Relaxed crystal structures

Ni4SiB (P-6), relaxed in r2SCAN:
{"group": "P-6", "cell": {"a": 5.951, "c": 5.693}, "sites": [["Ni", "3j", 0.2474, 0.0016, 0], ["Ni", "3k", 0.2488, 0.0093, 0.5], ["Ni", "6l", 0.5917, 0.9772, 0.2365], ["B", "2g", 0, 0, 0.2473], ["B", "1c", "1/3", "2/3", 0], ["Si", "1d", "1/3", "2/3", 0.5], ["Si", "1e", "2/3", "1/3", 0], ["Si", "1f", "2/3", "1/3", 0.5]]}

VWNi4 (Pmmm), relaxed in r2SCAN:
{"group": "Pmmm", "cell": {"a": 2.588, "b": 7.603, "c": 3.551}, "sites": [["V", "1a", 0, 0, 0], ["W", "1h", 0.5, 0.5, 0.5], ["Ni", "2m", 0, 0.3266, 0], ["Ni", "2p", 0.5, 0.8355, 0.5]]}

Ni4AlSi (Pmn21), relaxed in r2SCAN:
{"group": "Pmn2_1", "cell": {"a": 3.718, "b": 4.892, "c": 7.178}, "sites": [["Si", "2a", 0, 0.0718, 0.114], ["Al", "2a", 0, 0.555, 0.4012], ["Ni", "2a", 0, 0.6039, 0.0738], ["Ni", "2a", 0, 0.0709, 0.4435], ["Ni", "2a", 0, 0.6941, 0.7252], ["Ni", "2a", 0, 0.1871, 0.785]]}

Ni4AlSi (Pmc21), relaxed in r2SCAN:
{"group": "Pmc2_1", "cell": {"a": 3.72, "b": 7.182, "c": 4.893}, "sites": [["Si", "2a", 0, 0.8487, 0.313], ["Ni", "2a", 0, 0.8281, 0.8383], ["Ni", "2a", 0, 0.4758, 0.9227], ["Al", "2b", 0.5, 0.6414, 0.68], ["Ni", "2b", 0.5, 0.6944, 0.163], ["Ni", "2b", 0.5, 0.0334, 0.0407]]}

Ni4BeSi (Pmn21), relaxed in r2SCAN:
{"group": "Pmn2_1", "cell": {"a": 3.624, "b": 4.77, "c": 6.924}, "sites": [["Si", "2a", 0, 0.0532, 0.106], ["Be", "2a", 0, 0.5624, 0.3953], ["Ni", "2a", 0, 0.5719, 0.0662], ["Ni", "2a", 0, 0.0947, 0.4346], ["Ni", "2a", 0, 0.7005, 0.7188], ["Ni", "2a", 0, 0.206, 0.7849]]}

Ni4BeAs (Pmn21), relaxed in r2SCAN:
{"group": "Pmn2_1", "cell": {"a": 3.643, "b": 4.96, "c": 7.005}, "sites": [["As", "2a", 0, 0.0423, 0.104], ["Be", "2a", 0, 0.539, 0.3753], ["Ni", "2a", 0, 0.5784, 0.0526], ["Ni", "2a", 0, 0.1044, 0.4282], ["Ni", "2a", 0, 0.6893, 0.699], ["Ni", "2a", 0, 0.2102, 0.7896]]}

Ni4BeAs (Pmc21), relaxed in r2SCAN:
{"group": "Pmc2_1", "cell": {"a": 3.653, "b": 7.039, "c": 4.925}, "sites": [["As", "2a", 0, 0.8504, 0.291], ["Ni", "2a", 0, 0.8046, 0.8201], ["Ni", "2a", 0, 0.4654, 0.9423], ["Be", "2b", 0.5, 0.6297, 0.7009], ["Ni", "2b", 0.5, 0.6758, 0.1416], ["Ni", "2b", 0.5, 0.0479, 0.0427]]}

Ni4AlSi (P21/m), relaxed in r2SCAN:
{"group": "P2_1/m", "cell": {"a": 4.919, "b": 3.695, "c": 7.219, "beta": 92.91}, "sites": [["Si", "2e", 0.2994, 0.25, 0.1141], ["Al", "2e", 0.8244, 0.25, 0.3958], ["Ni", "2e", 0.8318, 0.25, 0.0613], ["Ni", "2e", 0.3455, 0.25, 0.4313], ["Ni", "2e", 0.9332, 0.25, 0.7309], ["Ni", "2e", 0.4395, 0.25, 0.7943]]}

Ni4BeAs (P21/m), relaxed in PBE:
{"group": "P2_1/m", "cell": {"a": 5.057, "b": 3.67, "c": 7.088, "beta": 90.24}, "sites": [["Be", "2e", 0.2892, 0.25, 0.1065], ["As", "2e", 0.773, 0.25, 0.3694], ["Ni", "2e", 0.8383, 0.25, 0.0512], ["Ni", "2e", 0.3262, 0.25, 0.4319], ["Ni", "2e", 0.9505, 0.25, 0.7104], ["Ni", "2e", 0.4664, 0.25, 0.8077]]}

Ni4BeAs (P4/nmm), relaxed in r2SCAN:
{"group": "P4/nmm", "origin": 1, "cell": {"a": 3.552, "c": 9.871}, "sites": [["Be", "2c", 0, 0.5, -0.004], ["Ni", "4f", 0, 0, 0.1367], ["As", "2c", 0, 0.5, 0.3248], ["Ni", "2c", 0, 0.5, 0.6842], ["Ni", "2b", 0, 0, 0.5]]}

Ni4BeAs (P-6), relaxed in r2SCAN:
{"group": "P-6", "cell": {"a": 5.968, "c": 6.247}, "sites": [["Ni", "3j", 0.2528, 0.0007, 0], ["Ni", "3k", 0.2505, 0.0058, 0.5], ["Ni", "6l", 0.6011, 0.9809, 0.238], ["Be", "2g", 0, 0, 0.2465], ["Be", "1c", "1/3", "2/3", 0], ["As", "1d", "1/3", "2/3", 0.5], ["As", "1e", "2/3", "1/3", 0], ["As", "1f", "2/3", "1/3", 0.5]]}
